Relaxed crystal structures

MgPd3O4 (Pm-3n), relaxed in HSE06:
{"group": "Pm-3n", "cell": {"a": 5.665}, "sites": [["Mg", "2a", 0, 0, 0], ["Pd", "6c", 0.25, 0, 0.5], ["O", "8e", 0.25, 0.25, 0.25]]}

MgCd4O5 (C2/m), relaxed in HSE06:
{"group": "C2/m", "cell": {"a": 10.855, "b": 3.252, "c": 8.032, "beta": 119.63}, "sites": [["Mg", "2a", 0, 0, 0], ["Cd", "4i", 0.8013, 0, 0.1949], ["Cd", "4i", 0.6018, 0, 0.3979], ["O", "4i", 0.192, 0, 0.2844], ["O", "4i", 0.4094, 0, 0.0895], ["O", "2c", 0, 0, 0.5]]}

MgPa2O6 (Immm), relaxed in HSE06:
{"group": "Immm", "cell": {"a": 3.783, "b": 11.051, "c": 5.239}, "sites": [["Mg", "2a", 0, 0, 0], ["Pa", "4g", 0, 0.3381, 0], ["O", "4j", 0.5, 0, 0.2571], ["O", "8l", 0, 0.1694, 0.2532]]}

MgPa2O6 (C2/c), relaxed in HSE06:
{"group": "C2/c", "cell": {"a": 11.807, "b": 5.228, "c": 7.656, "beta": 109.88}, "sites": [["Mg", "4e", 0, 0.0078, 0.25], ["Pa", "8f", 0.3385, -0.0007, 0.4242], ["O", "8f", 0.994, 0.2631, 0.0389], ["O", "8f", 0.1912, 0.2801, 0.3322], ["O", "8f", 0.1521, 0.7675, 0.3414]]}

MgPa2O6 (C2/c), relaxed in r2SCAN0:
{"group": "C2/c", "cell": {"a": 11.807, "b": 5.213, "c": 7.643, "beta": 109.88}, "sites": [["Mg", "4e", 0, 0.0073, 0.25], ["Pa", "8f", 0.3388, -0.0006, 0.4245], ["O", "8f", 0.9938, 0.2625, 0.0396], ["O", "8f", 0.1915, 0.2803, 0.332], ["O", "8f", 0.1514, 0.768, 0.3412]]}

MgPa2O6 (P-3m1), relaxed in HSE06:
{"group": "P-3m1", "cell": {"a": 3.872, "c": 8.566}, "sites": [["Mg", "1a", 0, 0, 0], ["Pa", "2d", "1/3", "2/3", 0.316], ["O", "2d", "1/3", "2/3", 0.0867], ["O", "2c", 0, 0, 0.2549], ["O", "2d", "1/3", "2/3", 0.5859]]}

MgPa2O6 (C2/c), relaxed in HSE06:
{"group": "C2/c", "cell": {"a": 6.54, "b": 10.854, "c": 6.526, "beta": 108.12}, "sites": [["Mg", "4e", 0, 0.0799, 0.25], ["Pa", "4e", 0, 0.414, 0.25], ["Pa", "4e", 0, 0.7591, 0.25], ["O", "8f", 0.0978, 0.4098, 0.609], ["O", "8f", 0.1283, 0.2389, 0.1264], ["O", "8f", 0.145, 0.0786, 0.6455]]}

MgAu2O4 (I41/a), relaxed in HSE06:
{"group": "I4_1/a", "origin": 2, "cell": {"a": 5.693, "c": 10.257}, "sites": [["Mg", "4b", 0, 0.25, 0.625], ["Au", "8c", 0, 0, 0], ["O", "16f", 0.3047, 0.0613, 0.0885]]}

MgPd3O6 (Cmmm), relaxed in HSE06:
{"group": "Cmmm", "cell": {"a": 7.062, "b": 9.843, "c": 3.098}, "sites": [["Mg", "2b", 0.5, 0, 0], ["Pd", "2a", 0, 0, 0], ["Pd", "4f", 0.25, 0.25, 0.5], ["O", "8p", 0.2093, 0.1281, 0], ["O", "4j", 0, 0.3479, 0.5]]}

MgPt3O6 (C2/m), relaxed in HSE06:
{"group": "C2/m", "cell": {"a": 5.533, "b": 8.773, "c": 5.385, "beta": 110.34}, "sites": [["Mg", "2a", 0, 0, 0], ["Pt", "4g", 0, 0.3331, 0], ["Pt", "2c", 0, 0, 0.5], ["O", "4i", 0.4127, 0, 0.1937], ["O", "8j", 0.8809, 0.1617, 0.2046]]}

MgPt3O6 (R3), relaxed in HSE06:
{"group": "R3", "cell": {"a": 5.226, "c": 14.405}, "sites": [["Mg", "3a", 0, 0, 0.64], ["Pt", "3a", 0, 0, 0.8421], ["Pt", "3a", 0, 0, 0.1609], ["Pt", "3a", 0, 0, 0.3604], ["O", "9b", 0.3136, 0.002, 0.2434], ["O", "9b", 0.6862, -0.0305, 0.7566]]}
